Relaxed structures from a DFT study of the gas-phase silylation Cu(Me-amd) + SiH4 → Cu(SiH3) + HMe-amd; HMe-amd: N,N'-dimethylacetamidine, Me-amd: N,N'-dimethylacetamidinate

They can include metastable forms and fragments. Learned potentials proposed many of the starting structures.

The products' complex (4 C, 1 Cu, 13 H, 2 N and 1 Si atoms, singlet), relaxed in ωB97X-D3(BJ):
21
pbc="F F F"
Cu 0.192 0.984 1.251
C -1.425 -1.37 1.074
H -1.515 -0.912 2.067
H -1.053 -2.4 1.212
H -2.436 -1.421 0.635
N -0.513 -0.565 0.259
C -0.286 -0.947 -0.956
C -0.917 -2.176 -1.561
H -0.596 -2.331 -2.6
H -2.014 -2.089 -1.544
H -0.649 -3.069 -0.977
N 0.543 -0.259 -1.774
C 1.258 0.949 -1.411
H 0.566 1.758 -1.127
H 1.94 0.776 -0.563
H 1.848 1.276 -2.277
Si 0.934 2.728 2.493
H -0.128 3.594 3.112
H 1.812 2.374 3.66
H 0.668 -0.62 -2.702
H 1.773 3.72 1.729

The reactants' complex (4 C, 1 Cu, 13 H, 2 N and 1 Si atoms, singlet), relaxed in ωB97X-D3(BJ):
21
pbc="F F F"
Cu 1.324 -0.115 0.729
C -1.657 -1.475 0.532
H -1.356 -2.189 1.313
H -1.96 -2.073 -0.35
H -2.557 -0.951 0.905
N -0.554 -0.586 0.261
C -0.604 0.395 -0.635
C -1.808 0.712 -1.486
H -2.13 1.75 -1.308
H -2.652 0.042 -1.284
H -1.543 0.634 -2.553
N 0.526 1.085 -0.716
C 0.674 2.191 -1.631
H 1.685 2.611 -1.53
H 0.548 1.896 -2.691
H -0.041 3.014 -1.434
Si 2.321 -1.428 2.364
H 1.296 -1.177 3.407
H 3.654 -1.456 3.018
H 2.716 -0.159 1.422
H 2.117 -2.721 1.667
